Relaxed structures: amorphous SiO2/HfO2 with an oxide layer of 50% Al and 50% Th

Each slab has the added oxide between SiO2 below and HfO2 above. Learned potentials melted, quenched and relaxed it. DFT then relaxed only its middle, for up to 12 steps.

A slab (Al4Hf24O110Si24Th4), relaxed in r2SCAN:
166
Lattice="10.5 0 0 0 10.5 0 0 0 29" pbc="T T F"
O 7.074 5.351 5.339
O 8.519 3.264 5.41
O 4.987 6.878 5.499
O 9.658 9.838 5.53
O 0.181 1.954 5.678
O 0.359 4.674 5.69
O 10.15 7.222 5.701
O 5.812 2.971 5.777
O 3.707 4.437 5.813
O 2.232 6.563 5.768
O 7.643 7.976 5.779
Si 7.146 3.866 6.007
Si 6.57 6.749 5.989
Si 9.993 3.36 6.101
Si 3.713 6.039 6.161
Si 9.18 8.419 6.206
Si 0.029 0.477 6.33
Si 0.732 6.16 6.27
O 3.584 1.677 6.422
Si 4.358 3.107 6.511
O 1.559 10.446 6.538
Si 2.772 0.63 7.38
O 7.267 3.893 7.632
O 6.54 6.491 7.577
O 9.819 3.483 7.712
O 9.779 0.637 7.774
O 3.912 6.239 7.765
O 9.44 8.628 7.825
O 0.684 6.24 7.9
O 3.672 9.899 7.982
O 4.418 3.445 8.081
O 2.139 1.494 8.608
Si 8.556 4.02 8.587
Si 5.299 6.483 8.589
O 8.817 5.601 8.91
Si 9.726 9.904 8.85
O 5.971 10.369 9.146
O 5.088 7.928 9.239
Si 4.644 9.465 9.205
Si 10.318 6.164 9.299
Si 4.443 3.935 9.586
O 5.368 5.285 9.687
O 0.567 10.226 9.678
O 2.873 4.186 9.829
O 8.491 10.114 9.819
Si 1.216 1.224 9.888
O 8.475 3.247 10.019
O 0.383 2.547 10.22
O 10.161 7.519 10.235
O 0.617 5.223 10.37
Si 7.005 10.327 10.412
O 4.892 2.809 10.625
O 3.883 9.748 10.606
Si 2.025 4.784 11.031
O 6.958 1.286 11.101
Si 9.565 2.853 11.172
O 2.004 0.895 11.302
O 1.663 8.658 11.414
O 6.632 9.159 11.428
Si 2.652 9.886 11.586
Si 0.194 8.08 11.674
Si 5.853 2.227 11.809
O 2.887 5.932 11.778
O 9.621 1.409 11.964
O 9.617 9.196 12.198
O 2.052 3.709 12.333
O 9.659 3.926 12.358
O 6.492 3.48 12.538
O 7.536 6.362 12.599
O 4.935 1.333 12.799
Si 9.357 0.172 12.949
O 0.349 7.07 12.936
O 2.922 10.085 13.15
Al 6.809 4.973 13.31
Th 7.292 8.32 13.382
O 7.913 0.068 13.549
Hf 3.365 5.073 13.515
Th 1.84 1.86 13.728
Al 4.504 10.495 13.82
O 5.182 5.56 13.921
O 0.081 0.22 14.064
Al 9.692 4.303 14.065
O 5.158 8.928 14.204
O 2.541 6.563 14.534
Si 0.917 6.96 14.477
O 8.026 4.579 14.614
O 0.241 3.032 14.802
O 3.032 3.533 14.886
O 0.137 5.603 14.95
O 3.731 0.923 15.116
O 0.847 8.304 15.336
O 8.729 8.931 15.486
O 6.798 6.981 15.557
Al 10.299 9.704 15.557
O 5.879 3.479 15.936
Th 4.533 7.46 15.928
Hf 4.311 2.372 16.308
Hf 7.182 4.866 16.479
O 5.824 9.188 16.814
O 10.423 0.355 16.856
Th 0.905 4.01 16.892
Hf 7.658 8.271 16.994
O 9.039 4.112 17.198
O 5.405 5.86 17.263
O 2.559 2.425 17.369
O 2.122 5.776 17.442
O 8.445 6.545 17.628
O 5.215 1.179 17.697
O 3.689 8.123 18.121
O 8.863 9.101 18.48
Hf 9.628 0.506 18.619
O 6.605 3.952 18.566
Hf 5.256 9.599 18.718
O 0.316 2.772 18.791
O 8.22 1.992 18.939
Hf 2.382 6.896 19.025
O 6.392 7.878 18.95
Hf 8.964 3.832 19.164
Hf 5.822 5.967 19.211
O 0.688 7.878 19.175
Hf 2.416 1.682 19.329
Hf 5.959 2.109 19.31
Hf 9.399 7.152 19.346
O 6.713 0.139 19.635
O 4.041 2.754 19.613
O 10.481 5.351 19.581
O 3.722 0.095 19.708
O 0.686 0.32 19.763
O 3.927 5.717 19.802
O 7.761 5.552 19.892
O 2.176 1.539 21.411
O 5.681 1.536 21.411
O 9.178 1.539 21.414
O 2.175 6.79 21.413
O 5.68 6.786 21.408
O 9.181 6.787 21.408
O 2.179 4.26 21.608
O 5.679 4.259 21.601
O 9.18 4.259 21.61
O 2.178 9.512 21.61
O 5.68 9.508 21.604
O 9.178 9.51 21.605
Hf 0.427 0.126 21.897
Hf 3.93 0.124 21.893
Hf 7.429 0.126 21.895
Hf 0.429 5.375 21.896
Hf 3.929 5.374 21.892
Hf 7.43 5.373 21.891
Hf 2.179 2.788 22.997
Hf 5.679 2.788 22.994
Hf 9.178 2.788 23
Hf 2.178 8.038 22.998
Hf 5.679 8.036 22.994
Hf 9.178 8.037 22.994
O 0.428 1.493 23.372
O 3.928 1.491 23.366
O 7.429 1.493 23.37
O 0.429 3.936 23.424
O 3.93 3.933 23.419
O 7.425 3.936 23.421
O 0.427 6.743 23.371
O 3.931 6.741 23.366
O 7.43 6.742 23.364
O 0.426 9.186 23.422
O 3.93 9.183 23.421
O 7.428 9.184 23.421

A slab (Al4Hf24O110Si24Th4), relaxed in r2SCAN:
166
Lattice="10.5 0 0 0 10.5 0 0 0 29" pbc="T T F"
O 1.726 0.815 5.285
O 8.563 4.352 5.339
O 8.873 7.211 5.419
O 9.904 9.843 5.407
O 4.494 1.259 5.484
O 7.326 1.817 5.609
O 9.898 2.016 5.643
O 2.766 3.223 5.667
Si 0.227 0.651 5.948
O 5.592 3.574 5.891
O 6.58 5.995 5.948
Si 2.967 1.622 5.978
Si 8.563 2.838 6.025
Si 8.208 5.837 5.995
Si 5.797 2.002 6.152
O 1.761 5.754 6.171
Si 9.53 8.482 6.234
Si 2.728 4.519 6.62
Si 5.654 4.928 6.756
O 0.451 7.987 6.788
O 4.114 5.325 6.882
Si 1.43 6.865 7.322
O 8.553 8.902 7.447
O 0.432 0.506 7.563
O 2.876 1.287 7.572
O 8.455 3.114 7.638
O 8.64 5.703 7.566
O 5.712 1.647 7.723
O 2.188 3.916 8.036
O 2.737 7.598 7.953
O 6.353 4.644 8.202
Si 7.969 4.474 8.413
Si 1.719 0.686 8.547
O 0.811 6.047 8.574
Si 8.082 9.222 8.945
O 6.681 10.021 8.865
O 5.105 7.469 9.086
Si 6.162 1.055 9.153
Si 1.866 4.921 9.275
Si 3.538 7.189 9.277
O 2.163 9.904 9.405
O 3.292 5.63 9.545
O 1.197 1.746 9.63
O 7.611 7.816 9.673
O 7.383 1.956 9.799
O 8.348 4.42 9.945
O 4.968 0.955 10.196
O 8.921 9.951 10.167
Si 6.141 7.606 10.311
O 2.999 7.869 10.638
Si 7.886 3.109 10.814
O 1.622 4.246 10.771
Si 2.353 9.31 10.915
O 6.195 6.23 11.207
O 5.644 8.704 11.399
Th 0.531 1.692 11.642
Al 5.126 0.018 11.654
O 9.162 2.801 11.71
O 6.639 3.584 11.72
O 4.235 4.427 11.741
O 0.926 9.169 11.653
Si 8.337 9.994 11.739
O 3.269 10.236 11.883
O 6.933 0.182 12.016
Si 5.743 4.886 11.984
Si 2.685 4.148 12.091
O 9.431 0.341 12.595
O 2.506 2.581 12.562
O 8.588 8.581 12.568
O 2.261 5.161 13.245
O 4.906 0.781 13.338
O 4.239 7.393 13.429
Hf 0.003 9.239 13.444
O 6.11 5.277 13.534
O 1.126 0.458 13.636
Th 6.336 7.912 13.717
Hf 2.976 0.996 14.087
O 0.767 7.505 14.373
Al 6.127 1.07 14.55
O 7.202 2.483 14.675
Al 6.87 4.295 14.749
Th 2.866 6.637 14.765
O 7.064 10.081 14.883
O 7.889 7.024 14.95
O 2.479 2.53 15.239
O 9.57 9.285 15.338
O 2.718 9.698 15.254
O 8.552 4.512 15.357
O 4.965 1.274 15.849
O 1.37 5.028 15.917
Th 9.741 6.532 15.853
O 5.268 8.03 15.891
Si 8.22 9.818 15.992
Hf 8.692 2.652 16.145
O 5.77 4.44 16.085
Si 1.581 3.431 16.221
O 0.09 2.756 16.319
Si 2.305 9.414 16.769
O 8.33 0.713 16.888
O 2.312 7.794 17.162
O 7.792 8.863 17.249
O 0.952 10.077 17.346
Al 4.789 0.818 17.449
O 2.264 3.27 17.689
Hf 5.795 8.081 17.722
O 3.456 10.128 17.708
O 7.863 3.392 17.818
Hf 6.1 4.839 17.905
O 4.532 6.31 17.947
O 7.159 6.566 17.994
O 9.915 6.487 18.105
O 5.897 10.188 18.281
Hf 7.912 10.282 18.931
O 4.375 1.518 19.029
Hf 2.951 6.953 18.965
O 4.881 3.975 19.087
O 9.662 1.322 19.187
Hf 0.563 10.343 19.243
O 9.535 9.064 19.327
Hf 3.142 3.213 19.373
Hf 8.571 6.963 19.389
O 4.425 8.306 19.402
Hf 8.604 2.992 19.615
O 2.332 5.154 19.812
O 7.178 8.527 19.844
O 2.006 8.829 19.829
Hf 3.895 10.189 19.779
O 2.025 1.287 19.908
O 7.249 1.598 19.885
O 7.896 4.993 19.913
O 0.34 3.284 21.488
O 5.59 3.285 21.494
O 0.338 6.786 21.49
O 5.588 6.787 21.495
O 0.338 10.284 21.489
O 5.586 10.285 21.495
O 2.869 3.285 21.688
O 8.117 3.286 21.692
O 2.867 6.785 21.689
O 8.115 6.788 21.692
O 2.865 10.286 21.689
O 8.115 10.286 21.692
Hf 1.755 1.536 21.972
Hf 7.004 1.537 21.98
Hf 1.756 5.034 21.973
Hf 7.005 5.036 21.979
Hf 1.754 8.535 21.973
Hf 7.002 8.537 21.982
Hf 4.34 3.284 23.079
Hf 9.593 3.285 23.076
Hf 4.338 6.784 23.079
Hf 9.591 6.786 23.076
Hf 4.338 10.285 23.079
Hf 9.591 10.285 23.076
O 0.386 1.536 23.444
O 0.387 5.033 23.444
O 5.635 5.035 23.449
O 0.386 8.536 23.447
O 3.193 1.536 23.502
O 5.635 1.535 23.452
O 8.446 1.536 23.505
O 3.194 5.035 23.503
O 8.447 5.038 23.504
O 3.193 8.535 23.501
O 5.634 8.535 23.454
O 8.446 8.537 23.505

A slab (Al4Hf24O110Si24Th4), relaxed in r2SCAN:
166
Lattice="10.5 0 0 0 10.5 0 0 0 29" pbc="T T F"
O 9.453 1.031 5.242
O 0.976 9.902 5.234
O 2.692 1.472 5.254
O 9.105 8.671 5.441
O 3.424 9.337 5.427
O 3.265 4.152 5.477
O 4.354 6.725 5.5
O 8.498 3.562 5.623
Si 9.963 10.041 5.753
Si 2.359 10.477 5.849
O 0.69 3.065 5.872
O 5.934 4.643 5.912
Si 9.647 2.476 6.037
Si 2.338 2.895 6.004
O 8.193 6.123 5.967
Si 4.397 5.188 6.115
Si 4.208 8.184 6.247
Si 7.524 4.675 6.352
O 5.645 8.907 6.526
Si 8.807 7.499 6.574
O 10.143 7.243 7.437
O 9.979 10.101 7.376
O 2.252 0.192 7.481
O 9.347 2.107 7.6
O 2.799 2.696 7.561
O 3.351 7.867 7.6
O 7.481 0.161 7.727
O 3.961 5.355 7.683
O 7.769 8.031 7.681
Si 6.704 9.219 7.711
O 7.533 4.379 7.938
Si 9.003 0.622 8.157
Si 2.952 1.328 8.426
Si 3.072 6.487 8.436
O 1.5 6.109 8.569
O 4.458 0.77 8.689
Si 0.256 7.124 8.934
O 5.83 9.108 9.097
Si 6.896 4.46 9.405
O 0.445 8.594 9.612
O 9.422 0.29 9.716
O 2.141 1.607 9.748
O 5.867 5.643 9.703
Si 5.296 10.44 9.83
O 6.237 3.07 9.874
O 3.584 6.778 9.938
O 9.945 6.369 10.094
O 8.184 4.603 10.316
O 6.662 0.634 10.364
Si 10.237 9.664 10.647
Si 4.753 6.087 10.818
Si 6.724 2.082 11.055
Si 1.604 1.396 11.225
Si 9.036 5.635 11.168
O 4.365 10.37 11.181
O 1.01 10.425 11.401
O 0.491 2.535 11.467
O 8.207 2.382 11.604
O 4.093 4.887 11.665
O 5.475 7.2 11.761
O 9.416 9.069 11.876
O 8.07 6.564 12.018
O 9.852 4.616 12.148
O 2.856 1.753 12.228
O 5.561 2.064 12.216
Si 9.594 2.989 12.186
Si 4.327 0.982 12.386
Si 6.724 7.045 12.8
Th 2.358 4.58 13.047
O 1.488 6.543 12.968
O 7.142 8.397 13.528
Al 8.832 8.882 13.556
O 9.687 2.548 13.685
O 6.297 5.854 13.824
O 4.426 0.476 13.884
O 3.657 6.029 14.369
Th 1.907 7.93 14.537
O 9.005 10.338 14.482
O 9.806 7.689 14.586
O 2.256 3.551 14.946
Si 5.141 5.766 14.985
Al 9.07 2.886 15.229
Al 10.166 0.357 15.555
Th 5.257 1.639 15.641
O 5.406 4.282 15.65
O 9.069 4.582 15.642
O 7.425 2.539 15.795
O 3.462 9.087 15.917
O 0.974 9.812 15.891
O 5.444 6.997 16.002
O 10.248 1.977 16.139
O 1.294 6.544 16.093
Hf 9.721 6.47 16.158
Al 5.072 8.638 16.345
O 6.128 10.07 16.315
O 3.231 1.389 16.637
Hf 7.248 4.323 16.898
O 7.851 6.286 16.973
Th 1.762 3.21 17.086
Hf 2.334 10.213 17.392
O 2.956 5.075 17.755
O 10.223 7.677 17.808
O 0.163 4.989 17.914
O 5.565 1.556 17.969
O 5.223 8.471 18.144
O 1.019 1.107 18.158
O 5.797 5.099 18.171
Hf 1.613 6.517 18.288
O 2.397 8.354 18.264
Hf 6.758 10.381 18.291
O 8.457 0.838 18.439
O 8.249 3.785 18.503
Hf 6.694 6.961 18.526
O 7.84 8.698 18.602
O 3.153 2.991 19.094
O 3.302 10.359 19.27
Hf 10.046 1.256 19.447
Hf 4.243 4.791 19.424
Hf 9.515 4.797 19.59
Hf 9.511 8.151 19.594
Hf 4.417 1.558 19.658
O 8.3 6.466 19.706
O 3.078 6.512 19.789
Hf 3.894 8.364 19.752
O 0.102 3.118 20.035
O 0.371 6.574 20.029
O 5.75 10.263 20.039
O 5.464 3.219 20.14
O 5.477 6.769 20.097
O 0 9.931 20.053
O 2.083 1.37 21.669
O 7.333 1.37 21.67
O 2.083 4.864 21.667
O 7.332 4.866 21.671
O 2.081 8.369 21.664
O 7.33 8.368 21.669
O 4.805 1.365 21.858
O 10.055 1.373 21.865
O 4.804 4.862 21.863
O 10.053 4.868 21.863
O 4.803 8.364 21.861
O 10.053 8.369 21.864
Hf 0.667 6.618 22.148
Hf 0.672 3.121 22.153
Hf 5.922 3.115 22.151
Hf 5.918 6.614 22.152
Hf 0.669 10.12 22.151
Hf 5.92 10.116 22.151
Hf 3.331 8.363 23.249
Hf 3.337 1.364 23.252
Hf 8.585 1.369 23.256
Hf 3.334 4.862 23.252
Hf 8.585 4.867 23.255
Hf 8.582 8.367 23.255
O 2.042 3.119 23.628
O 7.291 3.118 23.628
O 2.037 6.619 23.62
O 7.287 6.621 23.627
O 2.039 10.115 23.624
O 7.288 10.118 23.627
O 4.484 3.111 23.677
O 9.733 3.121 23.681
O 4.478 6.612 23.676
O 9.729 6.617 23.677
O 4.481 10.114 23.674
O 9.73 10.12 23.676

A slab (Al4Hf24O110Si24Th4), relaxed in r2SCAN:
166
Lattice="10.5 0 0 0 10.5 0 0 0 29" pbc="T T F"
O 9.097 1.572 5.146
O 8.231 4.339 5.235
O 7.171 6.848 5.237
O 8.261 9.441 5.292
O 0.413 10.182 5.536
Si 9.341 0.075 5.798
Si 8.939 3.014 5.938
O 5.529 4.785 5.907
Si 7.1 5.345 5.917
Si 7.196 8.347 5.924
O 5.653 8.899 5.942
O 3.192 10.084 5.888
O 5.599 0.946 6.121
O 10.487 3.394 6.449
O 2.897 3.779 6.36
Si 4.717 10.113 6.507
Si 1.708 10.411 6.519
O 1.726 1.472 6.958
O 7.702 2.66 6.962
Si 1.526 3.075 7.023
Si 4.393 4.19 6.965
Si 6.295 1.896 7.259
O 9.164 0.213 7.415
O 7.541 5.536 7.476
O 7.702 8.119 7.454
O 5.116 2.912 7.661
O 1.435 9.415 7.776
O 4.487 10.1 8.117
O 4.138 5.215 8.198
Si 7.386 6.855 8.42
O 3.395 7.674 8.443
O 6.744 0.899 8.45
O 1.603 3.578 8.556
Si 8.28 0.438 8.736
O 5.848 6.997 8.919
Si 2.164 8.601 8.903
Si 4.342 6.521 9.049
O 0.988 7.614 9.337
O 9.081 1.552 9.558
O 8.275 6.971 9.75
O 8.393 9.579 9.69
Si 4.176 10.417 9.714
O 2.709 9.683 9.993
O 4.038 1.467 10.132
Si 1.366 3.853 10.131
O 0.758 5.324 10.492
O 3.931 6.111 10.546
Si 0.811 6.896 10.742
Si 8.57 8.296 10.68
O 0.323 2.877 10.815
O 2.803 3.695 10.826
O 5.121 9.681 10.815
Si 9.907 1.566 10.954
O 0.279 0.262 11.299
Si 3.531 2.374 11.432
O 10.024 7.665 11.369
O 2 7.309 11.762
Si 3.474 6.651 11.979
O 8.777 1.908 12.061
O 7.936 8.541 12.116
O 2.474 1.564 12.305
O 4.796 2.93 12.273
Al 1.716 10.498 12.342
O 4.696 7.627 12.432
Si 4.75 9.272 12.37
O 3.255 9.647 12.845
O 3.273 5.687 13.263
O 5.868 9.891 13.335
Si 8.313 1.985 13.583
O 0.842 9.618 13.63
O 6.784 2.537 13.773
Si 5.273 3.2 13.817
Th 9.53 8.297 13.771
O 8.204 0.442 14.112
O 5.683 4.777 14.118
O 9.238 2.94 14.487
Al 4.523 6.022 14.482
O 8.273 6.442 14.52
Si 6.845 10.163 14.591
O 3.979 2.801 14.716
O 0.803 7.013 14.833
O 5.247 7.485 15.107
O 7.661 8.848 15.137
Th 1.563 4.882 15.292
Al 6.966 7.286 15.355
Th 2.19 8.863 15.415
Th 7.848 4.353 15.683
O 6.005 0.199 15.803
O 3.322 0.165 15.916
O 3.459 5.943 15.926
Al 3.254 1.919 16.053
O 1.735 2.866 16.229
O 6.118 3.167 16.224
O 0.378 9.784 16.291
O 10.31 4.878 16.687
O 6.752 6.224 16.722
O 3.652 8.472 17.345
Hf 4.902 6.76 17.426
Hf 4.969 10.233 17.427
O 4.133 1.779 17.623
O 7.685 4.055 17.915
O 1.952 4.86 17.988
O 6.154 8.49 17.962
O 1.642 1.222 18.136
Hf 0.629 3.054 18.126
O 4.765 4.834 18.135
O 1.149 8.119 18.098
O 6.496 1.069 18.236
Hf 5.801 3.055 18.153
Hf 0.266 10.195 18.208
Hf 0.354 6.216 18.422
O 9.65 1.643 18.454
O 9.002 6.808 18.854
O 8.971 9.698 18.944
O 10.067 4.466 19.285
O 4.004 6.787 19.349
O 3.975 10.098 19.324
Hf 7.555 8.247 19.417
Hf 2.75 8.376 19.423
Hf 7.96 1.05 19.524
Hf 3.068 1.407 19.572
Hf 3.246 4.822 19.567
Hf 8.153 4.921 19.592
O 4.267 3.023 19.816
O 1.684 3.045 19.924
O 7.097 2.995 20.019
O 6.796 6.434 20.041
O 1.558 6.463 20.045
O 1.436 9.953 20.001
O 6.81 9.973 20.158
O 2.778 1.243 21.671
O 8.03 1.251 21.677
O 2.78 4.747 21.672
O 8.03 4.741 21.677
O 2.78 8.245 21.676
O 8.029 8.245 21.676
O 0.251 1.245 21.866
O 5.502 1.246 21.866
O 0.252 4.747 21.868
O 5.502 4.744 21.87
O 0.251 8.246 21.87
O 5.503 8.245 21.871
Hf 1.367 2.996 22.152
Hf 6.62 2.995 22.163
Hf 1.368 6.496 22.158
Hf 6.617 6.494 22.16
Hf 1.367 9.996 22.156
Hf 6.617 9.997 22.158
Hf 4.03 1.244 23.256
Hf 9.283 1.245 23.261
Hf 4.03 4.743 23.258
Hf 9.283 4.744 23.261
Hf 4.031 8.244 23.259
Hf 9.282 8.245 23.26
O 2.736 2.996 23.626
O 7.987 2.998 23.64
O 2.736 6.496 23.633
O 7.987 6.496 23.633
O 2.736 9.999 23.631
O 7.987 9.999 23.631
O 5.178 2.993 23.684
O 10.431 2.994 23.681
O 5.178 6.494 23.684
O 10.429 6.495 23.684
O 5.177 9.995 23.682
O 10.429 9.995 23.684

A slab (Al4Hf24O110Si24Th4), relaxed in r2SCAN:
166
Lattice="10.5 0 0 0 10.5 0 0 0 29" pbc="T T F"
O 8.393 4.509 5.078
O 8.244 7.063 5.068
O 7.973 9.884 5.153
O 0.347 5.81 5.289
O 7.394 2.097 5.42
O 5.726 4.216 5.553
O 3.001 4.612 5.582
Si 9.213 5.822 5.604
O 9.852 1.128 5.756
Si 8.248 0.815 5.929
Si 7.237 3.66 5.857
Si 8.273 8.459 5.91
O 0.649 3.451 6
Si 1.443 4.853 6.093
O 4.195 2.248 6.189
Si 4.308 3.884 6.277
O 9.821 8.393 6.346
Si 0.405 1.994 6.637
O 1.873 1.411 6.887
O 9.158 5.789 7.231
O 1.326 9.439 7.156
Si 3.43 1.327 7.277
O 7.431 8.527 7.325
O 3.8 10.243 7.381
O 7.784 0.582 7.483
O 7.485 3.846 7.47
O 1.698 5.361 7.623
Si 0.031 8.687 7.749
O 4.382 4.26 7.88
O 3.086 7.684 7.944
O 10.147 2.132 8.032
Si 2.68 9.255 8.004
Si 8.338 4.94 8.328
Si 7.905 9.722 8.364
Si 1.965 6.646 8.562
O 0.535 7.417 8.619
O 3.798 1.893 8.749
O 9.495 9.501 8.693
Si 3.486 3.462 9.132
Si 0.203 3.004 9.244
O 1.785 3.447 9.193
O 7.39 5.903 9.171
O 9.626 4.291 9.293
O 2.467 9.618 9.583
O 7.002 9.845 9.634
O 2.139 6.125 10.068
O 0.06 2.135 10.568
O 3.924 3.893 10.644
Si 7.367 5.92 10.792
Al 6.349 0.096 11.03
O 4.616 10.363 11.019
Si 3.072 10.016 11.052
O 6.835 4.432 11.154
O 6.952 1.737 11.332
O 8.879 6.232 11.257
Th 0.45 5.54 11.392
O 6.304 7.015 11.377
O 2.123 0.782 11.549
Si 0.514 1.043 11.66
O 10.015 10.314 11.785
Si 7.419 3.15 11.938
O 2.708 8.86 12.147
O 9.017 3.495 12.191
Si 3.525 4.056 12.245
O 7.141 9.471 12.253
O 1.899 4.007 12.472
Si 6.637 7.97 12.626
O 1.02 6.987 12.903
O 3.951 2.628 13.028
O 0.458 1.799 13.132
O 4.13 5.238 13.166
Si 1.842 8.294 13.399
O 6.82 3.168 13.464
O 7.88 7.374 13.457
O 5.336 0.391 13.656
O 5.448 8.218 13.748
Al 5.479 2.097 13.799
Th 9.119 9.748 13.775
Hf 9.464 2.971 14.077
O 0.826 9.345 14.1
Hf 2.188 2.153 14.192
O 8.609 1.325 14.406
O 2.878 7.962 14.65
Si 5.614 9.635 14.588
Al 8.1 6.406 14.904
O 8.74 4.719 14.968
O 2.567 0.649 15.338
Th 4.062 6.04 15.313
O 7.082 9.771 15.333
O 0.558 2.91 15.382
O 9.254 7.699 15.421
O 5.457 2.417 15.508
O 3.039 3.401 15.539
O 6.488 5.96 15.564
O 4.742 9.619 15.956
O 2.131 5.602 16.302
Hf 2.732 9.361 16.304
Th 7.048 3.83 16.446
O 9.718 10.087 16.529
Al 4.17 2.604 16.716
Si 9.904 8.468 16.67
O 0.998 8.259 16.868
Hf 1.468 3.797 17.003
O 7.827 1.707 17.163
Hf 6.542 10.487 17.223
O 4.84 4.292 17.252
O -0.001 5.187 17.437
O 3.467 7.537 17.365
O 5.11 1.291 17.695
O 2.794 2.38 17.905
O 9.217 7.8 17.96
Hf 9.533 0.943 18.069
Hf 1.409 6.619 18.136
O 6.23 8.658 18.108
O 3.023 10.021 18.227
O 7.677 4.775 18.321
O 10.304 2.823 18.469
O 2.351 4.873 18.741
O 7.976 10.345 18.837
Hf 9.439 4.616 19.06
Hf 4.24 4.768 19.213
Hf 3.96 8.333 19.236
Hf 7.852 8.371 19.208
Hf 3.879 1.146 19.264
O 0.115 0.066 19.451
O 4.899 2.947 19.726
O 10.437 6.235 19.735
O 4.959 6.565 19.653
O 2.136 7.583 19.736
O 4.954 10.072 19.979
O 7.197 7.358 20.78
O 9.399 8.46 20.905
O 9.074 4.228 21.086
O 3.873 4.76 21.295
O 6.504 1.379 21.404
O 9.211 1.483 21.432
O 6.401 4.825 21.413
O 3.94 8.23 21.419
Hf 10.298 10.29 21.369
O 3.89 1.381 21.455
O 1.119 4.853 21.638
Hf 0.449 6.849 21.62
Hf 5.38 3.107 21.79
Hf 5.486 6.64 21.82
Hf 0.048 3.051 21.897
O 1.191 1.194 21.962
Hf 5.287 10.319 22.133
O 1.212 8.798 22.168
Hf 8.062 8.062 22.492
O 6.086 8.588 22.622
Hf 7.973 4.753 22.816
O 9.365 6.486 22.828
Hf 2.667 4.856 22.94
O 8.801 9.961 22.931
Hf 7.841 1.44 22.969
Hf 2.766 1.576 23.101
Hf 2.907 8.203 23.077
O 4.013 3.177 23.331
O 6.734 3.192 23.299
O 6.935 6.427 23.318
O 4.092 6.468 23.339
O 1.637 6.611 23.381
O 9.21 3.11 23.45
O 1.536 3.186 23.503
O 3.468 10.157 23.526
O 6.224 0.497 23.708
